Relaxed surfaces of Ru7MgTi6 (R-3)

Miller indices refer to the conventional cell with roughly a = 11.5 Å, c = 5.3 Å. A slab's termination, or an adsorbate's site, needn't be the most stable one. Unless it was free, the lattice is the bulk crystal's, which may come from another functional.

A (01-12) slab (4 Mg, 28 Ru and 24 Ti atoms), relaxed in r2SCAN with the first 24 atoms held:
56
Lattice="6.8494 0 0 0 11.4588 0 0 0 25.3214" pbc="T T F"
Ti 2.738 1.607 10.599
Ru 6.204 7.4 10.635
Ru 0.689 0 11.001
Mg 4.114 5.729 11.001
Ru 2.023 4.058 11.367
Ti 5.489 9.852 11.403
Ru 3.413 8.231 11.74
Ti 0.012 2.427 11.771
Ru 4.754 0.831 12.083
Ti 1.413 6.55 12.08
Ru 6.209 4.899 12.489
Ti 2.701 10.639 12.492
Ti 4.101 3.302 12.801
Ru 0.7 8.957 12.832
Ru 2.09 1.671 13.205
Ti 5.474 7.336 13.169
Mg 0 0 13.571
Ru 3.425 5.729 13.571
Ru 4.759 9.788 13.937
Ti 1.376 4.122 13.973
Ru 6.149 2.502 14.31
Ti 2.748 8.157 14.341
Ti 4.149 0.82 14.65
Ru 0.641 6.56 14.652
Ru 0.704 4.975 7.6
Ti 5.517 3.363 7.868
Ti 6.831 7.329 8.195
Ru 3.517 1.818 8.269
Mg 1.36 11.41 8.282
Ru 4.844 5.728 8.511
Ti 2.732 4.109 8.874
Ru 6.08 9.698 8.932
Ru 0.63 2.492 9.202
Ti 4.033 8.178 9.232
Ti 5.476 0.807 9.507
Ru 2.018 6.623 9.542
Ti 6.842 4.933 9.949
Ru 3.449 10.599 9.953
Ti 1.355 9.074 10.212
Ru 4.846 3.255 10.3
Ru 2.071 10.646 15.026
Ti 5.42 4.92 15.056
Ti 6.843 9.056 15.343
Ru 3.486 3.22 15.38
Ru 4.856 7.398 15.728
Ti 1.416 1.653 15.765
Ru 6.2 0.081 16.173
Ru 0.617 4.077 16.359
Mg 2.884 5.67 16.433
Ti 4.131 9.846 16.492
Ti 5.518 2.502 16.746
Ru 2.057 8.304 16.727
Ru 3.397 0.695 17.043
Ti 6.839 6.627 17.017
Ti 1.361 10.64 17.466
Ru 6.249 9.052 17.697

A (13-41) slab (5 Mg, 35 Ru and 30 Ti atoms), relaxed in r2SCAN with the first 26 atoms held:
70
Lattice="7.5067 0 0 1.2754 10.9903 0 0 0 26.734" pbc="T T F"
Ru 6.302 7.426 11.15
Ti 2.499 10.852 11.332
Ru 5.061 3.27 11.544
Ti 1.285 6.679 11.691
Ru 5.024 10.176 11.857
Ti 7.546 2.61 12.05
Ru 3.772 6.003 12.239
Ti 7.504 9.395 12.428
Ru 2.519 1.829 12.621
Ti 6.259 5.327 12.788
Ru 2.483 8.735 12.935
Ti 5.044 1.154 13.147
Ru 1.242 4.58 13.328
Mg 5.029 8.003 13.462
Ru 7.541 0.437 13.595
Ti 3.738 3.863 13.777
Ru 7.575 7.272 13.988
Ti 3.799 10.68 14.136
Ru 6.263 3.188 14.302
Ti 2.553 6.612 14.495
Ru 6.286 10.004 14.684
Ti 1.236 2.407 14.873
Ru 5.033 5.831 15.066
Ti 1.266 9.328 15.232
Ru 3.722 1.746 15.379
Ti 7.559 5.155 15.591
Ru 7.456 8.842 7.612
Ti 2.654 1.448 7.725
Ru 6.252 4.843 7.936
Ti 2.458 8.317 8.04
Ru 4.9 0.689 8.201
Mg 0.028 0.038 8.402
Ti 1.252 4.19 8.361
Ru 4.959 7.549 8.543
Ru 3.685 3.342 8.702
Ti 7.478 6.855 8.91
Ru 3.787 10.263 9.106
Ti 6.232 2.708 9.227
Ru 2.443 6.181 9.386
Ti 6.281 9.576 9.585
Ru 1.246 2.012 9.743
Ti 4.968 5.406 9.934
Ru 1.301 8.847 10.172
Ti 3.778 1.318 10.389
Ru 7.483 4.716 10.517
Ti 3.818 8.132 10.706
Ru 6.264 0.582 10.87
Mg 2.519 4.001 11.027
Ru 3.735 8.58 15.767
Mg 6.278 1.022 15.89
Ru 2.518 4.451 16.074
Ti 6.237 7.88 16.172
Ru 1.31 0.286 16.417
Ti 5.01 3.681 16.541
Ru 1.251 7.186 16.807
Ti 5.113 10.617 16.959
Ru 7.555 3.008 17.177
Ti 3.804 6.4 17.352
Ru 7.642 9.839 17.551
Ti 2.558 2.308 17.695
Ru 6.289 5.736 17.823
Ti 2.605 9.167 17.968
Ru 5.148 1.641 18.23
Ru 5.124 8.456 18.328
Mg 1.312 5.035 18.53
Ti 7.543 0.797 18.586
Ru 3.931 4.231 18.69
Ti 7.416 7.718 18.862
Ru 2.547 0.116 18.974
Ti 6.229 3.55 19.192

A (40-41) slab (5 Mg, 35 Ru and 30 Ti atoms), relaxed in r2SCAN with the first 26 atoms held:
70
Lattice="9.7006 0 0 2.9327 9.2466 0 0 0 25.7233" pbc="T T F"
Ru 8.715 1.35 10.903
Mg 8.742 6.398 11.029
Ru 5.836 2.201 11.156
Ti 5.879 7.311 11.353
Ru 2.883 3.14 11.472
Ti 2.938 8.234 11.628
Ru 9.73 4.021 11.847
Ti 9.706 9.095 11.993
Ru 6.796 4.974 12.153
Ti 3.886 0.853 12.314
Ru 3.862 5.927 12.46
Ti 0.954 1.715 12.679
Ru 10.709 6.808 12.834
Ti 7.713 2.637 12.953
Ru 7.756 7.748 13.151
Mg 4.85 3.55 13.278
Ru 4.877 8.599 13.404
Ti 1.988 4.463 13.602
Ru 8.693 0.292 13.721
Ti 8.747 5.385 13.876
Ru 5.839 1.173 14.096
Ti 5.814 6.247 14.241
Ru 2.905 2.126 14.402
Ti 2.928 7.251 14.563
Ru 9.671 3.079 14.708
Ti 9.696 8.113 14.928
Ru 4.899 0.409 7.588
Ti 4.915 5.448 7.68
Ru 2.093 1.588 7.883
Ti 11.589 6.297 7.956
Ru 8.599 2.575 8.199
Ti 8.665 7.44 8.253
Ru 5.835 3.331 8.434
Ti 5.833 8.44 8.499
Mg 9.667 0.016 8.583
Ru 2.978 4.243 8.637
Ru 9.775 5.137 8.897
Ti 6.846 0.917 9.083
Ru 6.756 6.056 9.207
Ti 3.907 1.846 9.392
Ru 3.909 6.873 9.53
Ti 0.944 2.684 9.701
Ru 10.673 7.837 9.865
Ti 7.776 3.718 10.065
Ru 7.748 8.764 10.253
Ti 4.842 4.558 10.467
Ru 1.94 0.393 10.566
Ti 1.889 5.458 10.728
Ru 6.82 3.976 15.068
Ti 6.775 9.055 15.159
Ru 3.874 4.915 15.387
Mg 0.96 0.704 15.469
Ru 10.69 5.733 15.719
Ti 7.811 1.572 15.875
Ti 4.849 2.522 16.149
Ru 7.749 6.664 16.053
Ru 4.874 7.565 16.422
Ti 1.895 3.364 16.529
Ru 11.687 8.463 16.651
Ti 8.697 4.365 16.78
Ru 5.747 0.173 16.887
Ti 5.822 5.176 17.152
Ru 2.878 1.003 17.322
Ti 2.927 6.074 17.375
Ru 9.627 2.117 17.523
Ru 6.847 2.968 17.713
Mg 9.753 7.16 17.918
Ti 6.821 8.198 17.947
Ru 3.856 3.828 18.014
Ti 3.818 9.098 18.138

A (4-3-11) slab (5 Mg, 35 Ru and 30 Ti atoms), relaxed in r2SCAN with the first 26 atoms held:
70
Lattice="7.5067 0 0 -1.2754 10.9903 0 0 0 26.7022" pbc="T T F"
Ti 6.216 1.61 11.178
Ru -0.068 8.138 11.348
Ti 2.517 3.718 11.504
Ru 3.751 10.324 11.699
Ti 6.222 5.823 11.869
Ru 1.234 1.45 12.018
Mg 2.478 8.003 12.239
Ru 4.997 3.566 12.46
Ti 6.241 10.184 12.61
Ru 1.205 5.683 12.78
Ti 3.714 1.299 12.974
Ru 5.024 7.869 13.131
Ti 0.016 3.407 13.301
Ru 1.221 10.004 13.462
Ti 3.701 5.611 13.622
Ru 6.2 1.15 13.793
Ti 0.002 7.72 13.949
Ru 2.512 3.335 14.143
Ti 3.708 9.825 14.313
Ru 6.227 5.452 14.463
Mg 1.239 1.015 14.684
Ru 2.482 7.568 14.905
Ti 5.002 3.195 15.055
Ru 6.197 9.685 15.225
Ti 1.2 5.301 15.419
Ru 3.785 0.88 15.575
Mg 0.048 0.1 7.218
Ru 1.312 6.481 7.8
Ti 3.694 2.151 7.924
Ru 5.027 8.691 8.084
Ti -0.051 4.263 8.2
Ru 1.312 10.918 8.366
Ti 3.739 6.415 8.493
Ru 6.205 1.948 8.673
Ti -0.047 8.554 8.77
Ru 2.394 4.069 8.959
Ti 3.766 10.658 9.08
Ru 6.286 6.311 9.282
Ti 1.192 1.799 9.388
Ru 2.499 8.427 9.558
Mg 4.975 4.019 9.745
Ru 6.251 10.548 10.001
Ti 1.255 6.185 10.167
Ru 3.716 1.706 10.353
Ti 4.969 8.297 10.513
Ru -0.001 3.875 10.67
Ti 1.25 10.403 10.834
Ru 3.748 6.004 10.986
Ti 5.017 7.42 15.754
Ru -0.029 3.017 15.933
Ti 1.196 9.604 16.089
Ru 3.717 5.143 16.258
Ti 6.261 0.72 16.403
Ru -0.006 7.307 16.565
Ti 2.453 2.841 16.748
Ru 3.698 9.468 16.973
Mg 6.242 5.006 17.176
Ru 1.233 0.584 17.353
Ti 2.519 7.24 17.51
Ru 4.95 2.708 17.632
Ti 6.22 9.359 17.836
Ru 1.317 4.966 17.976
Ti 3.765 0.49 18.12
Ru 5.027 7.11 18.232
Ti -0.026 2.594 18.431
Ru 1.102 9.035 18.543
Ti 3.759 4.697 18.7
Ru 6.225 0.399 18.822
Ti -0.014 6.853 19.001
Ru 2.417 2.52 19.113

A (13-41) slab (10 Mg, 70 Ru and 60 Ti atoms), relaxed in r2SCAN:
140
Lattice="11.0641 0 0 -1.7307 14.9134 0 0 0 26.9232" pbc="T T F"
Ru 8.771 1.094 7.626
Ti 0.86 5.009 7.731
Ti 0.052 12.498 7.718
Ru 4.69 1.836 7.947
Ru 3.834 9.238 7.944
Ti 6.825 13.479 8.031
Ti 7.629 5.717 8.051
Ru 0.38 2.679 8.209
Ru -0.394 10.173 8.224
Ti 3.46 6.673 8.347
Mg 10.163 7.462 8.388
Ti 2.593 14.173 8.359
Mg -1.684 14.903 8.393
Ru 7.222 3.423 8.556
Ru 6.325 10.819 8.588
Ru 2.875 4.183 8.707
Ru 2.047 11.674 8.694
Ti 6.801 0.814 8.933
Ti 5.922 8.286 8.955
Ru 9.767 4.876 9.11
Ru 8.896 12.338 9.095
Ti 2.539 1.584 9.22
Ti 1.686 9.021 9.226
Ru 5.535 5.734 9.397
Ru 4.696 13.204 9.382
Ti 9.381 2.314 9.618
Ti 8.506 9.806 9.55
Ru 1.267 6.452 9.74
Ru 0.416 13.913 9.741
Ti 5.062 3.141 9.959
Ti 4.202 10.598 9.961
Ru 8.038 7.171 10.11
Ru 7.209 14.644 10.174
Ti 0.885 3.857 10.395
Ti 0.023 11.31 10.377
Ru 4.682 0.567 10.524
Ru 3.829 8.015 10.509
Ti 6.782 12.049 10.702
Ti 7.648 4.593 10.762
Ru -0.448 8.748 10.838
Ru 0.438 1.3 10.869
Mg 3.388 5.414 11.035
Mg 2.53 12.871 11.032
Ru 7.225 2.039 11.187
Ru 6.373 9.475 11.155
Ti 10.197 6.226 11.3
Ti 9.333 13.68 11.309
Ru 2.967 2.798 11.548
Ru 2.099 10.242 11.536
Ti 5.918 6.928 11.709
Ti 5.053 14.395 11.703
Ru 8.953 11.077 11.835
Ru 9.822 3.634 11.882
Ti 1.723 7.716 12.049
Ti 2.596 0.265 12.052
Ru 4.663 11.85 12.24
Ru 5.524 4.398 12.267
Ti 9.347 1.093 12.444
Ti 8.482 8.541 12.403
Ru 1.244 5.174 12.63
Ru 0.375 12.627 12.623
Ti 5.149 1.853 12.805
Ti 4.284 9.3 12.798
Ru 8.101 6.003 12.933
Ru 7.234 13.452 12.925
Ti -0.003 10.021 13.137
Ti 0.867 2.572 13.153
Ru 3.824 6.744 13.334
Ru 2.961 14.201 13.329
Mg 6.802 10.837 13.442
Mg 7.662 3.388 13.481
Ru 0.438 0.024 13.594
Ru -0.425 7.48 13.589
Ti 3.403 4.204 13.786
Ti 2.532 11.653 13.77
Ru 7.23 0.773 13.998
Ru 6.362 8.222 13.991
Ti 10.179 4.925 14.125
Ti 9.314 12.372 14.118
Ru 3.025 1.598 14.3
Ru 2.156 9.051 14.293
Ti 5.981 5.684 14.52
Ti 5.117 13.132 14.479
Ru 9.8 2.375 14.683
Ru 8.939 9.827 14.657
Ti 1.676 6.509 14.874
Ti 0.803 13.96 14.871
Ru 4.642 10.591 15.041
Ru 5.511 3.148 15.088
Ti 8.545 7.297 15.215
Ti 7.68 14.743 15.22
Ru 1.3 3.983 15.387
Ru 0.433 11.426 15.375
Ti 5.13 0.545 15.614
Ti 4.267 7.999 15.623
Ru 7.239 12.186 15.736
Ru 8.091 4.75 15.769
Mg 0.87 1.353 15.891
Mg 0.011 8.811 15.888
Ru 3.847 5.477 16.085
Ru 2.962 12.925 16.054
Ti 7.682 2.176 16.221
Ti 6.815 9.631 16.161
Ru -0.429 6.21 16.414
Ru -1.283 13.658 16.4
Ti 3.377 2.915 16.546
Ti 2.515 10.368 16.528
Ru 5.524 14.494 16.749
Ru 6.425 7.053 16.813
Ti 10.262 3.627 16.963
Ti 9.402 11.084 16.964
Ru 2.984 0.312 17.182
Ru 2.133 7.773 17.183
Ti 5.083 11.91 17.305
Ti 5.957 4.419 17.373
Ru 9.768 1.021 17.541
Ru 8.929 8.491 17.526
Ti 1.714 5.204 17.697
Ti 0.861 12.641 17.703
Ru 5.568 1.887 17.829
Ru 4.697 9.349 17.813
Ti 8.542 5.939 17.968
Ti 7.663 13.411 17.99
Ru 1.353 2.551 18.229
Ru 0.524 10.042 18.216
Ru 8.138 3.406 18.335
Ru 7.242 10.801 18.367
Mg 4.301 6.763 18.535
Mg 3.353 14.235 18.53
Ti 0.806 0.052 18.564
Ti -0.061 7.552 18.576
Ru 3.794 4.052 18.699
Ru 3.02 11.546 18.714
Ti 7.638 0.746 18.892
Ti 6.835 8.508 18.872
Ru -0.434 4.987 18.979
Ru -1.291 12.388 18.976
Ti 3.348 1.726 19.205
Ti 2.54 9.216 19.192
Ru 5.692 13.131 19.297

A (4-3-11) slab (10 Mg, 70 Ru and 60 Ti atoms), relaxed in r2SCAN:
140
Lattice="11.0641 0 0 1.7307 14.9134 0 0 0 26.9232" pbc="T T F"
Mg 1.83 14.852 7.226
Ru 7.164 5.421 7.81
Ru 8.032 12.854 7.802
Ti 2.598 3.49 7.925
Ti 3.449 11.018 7.922
Ru 8.916 1.46 8.084
Ru 9.732 8.932 8.099
Ti 5.175 6.997 8.222
Ti 5.987 14.478 8.204
Ru 11.604 4.883 8.373
Ru 12.444 12.337 8.369
Ti 6.802 2.995 8.493
Ti 7.696 10.455 8.496
Ru 2.098 1.072 8.679
Ru 2.911 8.542 8.675
Ti 9.347 6.522 8.798
Ti 10.242 13.961 8.767
Ru 4.619 4.609 8.947
Ru 5.503 12.068 8.962
Ti 11.019 2.511 9.058
Ti 11.886 9.955 9.093
Ru 6.419 0.483 9.289
Ru 7.282 7.948 9.294
Ti 2.495 6.065 9.411
Ti 3.395 13.533 9.382
Ru 8.951 4.004 9.555
Ru 9.829 11.459 9.569
Mg 5.147 9.507 9.729
Mg 4.294 2.052 9.752
Ru 11.488 7.491 9.949
Ru 10.628 0.028 9.998
Ti 6.862 5.485 10.179
Ti 7.732 12.949 10.17
Ru 2.136 3.575 10.354
Ru 3.01 11.022 10.355
Ti 8.542 1.554 10.509
Ti 9.399 9.021 10.521
Ru 4.722 7.015 10.663
Ru 5.589 14.47 10.671
Ti 11.062 5.009 10.822
Ti 11.931 12.474 10.834
Ru 6.403 3.039 10.983
Ru 7.264 10.494 10.991
Ti 1.746 1.115 11.175
Ti 2.616 8.573 11.158
Ru 8.973 6.569 11.336
Ru 9.833 14.022 11.349
Ti 4.26 4.539 11.515
Ti 5.133 11.998 11.513
Ru 10.692 2.539 11.689
Ru 11.557 9.99 11.694
Ti 5.939 0.596 11.88
Ti 6.797 8.057 11.885
Ru 2.172 6.079 12.003
Ru 3.043 13.525 12.01
Mg 8.536 4.056 12.237
Mg 9.4 11.513 12.241
Ru 3.848 2.088 12.441
Ru 4.713 9.544 12.439
Ti 10.275 0.079 12.603
Ti 11.138 7.542 12.602
Ru 6.375 5.6 12.78
Ru 7.241 13.053 12.787
Ti 1.721 3.627 12.99
Ti 2.589 11.084 12.987
Ru 8.098 1.55 13.132
Ru 8.965 9.005 13.135
Ti 4.243 7.063 13.305
Ti 5.111 14.517 13.306
Ru 10.661 5.096 13.458
Ru 11.529 12.543 13.465
Ti 6.015 3.121 13.617
Ti 6.883 10.576 13.619
Ru 1.297 1.174 13.791
Ru 2.161 8.633 13.788
Ti 8.537 6.554 13.937
Ti 9.405 14.012 13.934
Ru 3.885 4.586 14.136
Ru 4.751 12.039 14.143
Ti 10.185 2.646 14.321
Ti 11.052 10.097 14.321
Ru 5.547 0.637 14.482
Ru 6.413 8.094 14.484
Mg 1.726 6.126 14.682
Mg 2.59 13.582 14.686
Ru 8.083 4.113 14.913
Ru 8.954 11.559 14.92
Ti 3.456 2.129 15.043
Ti 4.329 9.581 15.038
Ru 9.767 0.186 15.234
Ru 10.633 7.649 15.229
Ti 5.992 5.64 15.41
Ti 6.866 13.099 15.408
Ru 1.293 3.617 15.574
Ru 2.153 11.069 15.587
Ti 7.649 1.61 15.748
Ti 8.51 9.066 15.765
Ru 3.862 7.144 15.932
Ru 4.723 14.599 15.94
Ti 10.259 5.164 16.089
Ti 11.128 12.629 16.101
Ru 5.536 3.168 16.252
Ru 6.404 10.623 16.26
Ti 0.853 1.171 16.414
Ti 1.726 8.618 16.402
Ru 8.116 6.616 16.569
Ru 8.99 14.063 16.569
Ti 4.264 12.154 16.745
Ti 3.393 4.69 16.753
Ru 9.832 2.696 16.925
Ru 10.702 10.147 16.974
Mg 5.101 0.673 17.171
Mg 5.979 8.131 17.194
Ru 1.297 6.18 17.354
Ru 2.175 13.634 17.369
Ti 7.731 4.105 17.541
Ti 8.631 11.574 17.512
Ru 2.976 2.242 17.635
Ru 3.844 9.69 17.629
Ti 10.304 7.684 17.83
Ti 9.441 0.213 17.865
Ru 5.623 5.571 17.961
Ru 6.506 13.029 17.976
Ti 1.779 11.116 18.125
Ru 7.298 1.653 18.244
Ti 0.884 3.677 18.156
Ru 8.215 9.096 18.248
Ti 3.429 7.183 18.427
Ti 4.324 14.643 18.431
Ru 9.746 5.301 18.554
Ru 10.586 12.755 18.551
Ti 5.139 3.161 18.719
Ti 5.951 10.641 18.701
Ru 0.479 1.265 18.839
Ru 1.394 8.706 18.825
Ti 7.677 6.621 19.001
Ti 8.528 14.149 18.998
Ru 3.094 4.784 19.121
Ru 3.962 12.217 19.113
Mg 9.296 2.786 19.697
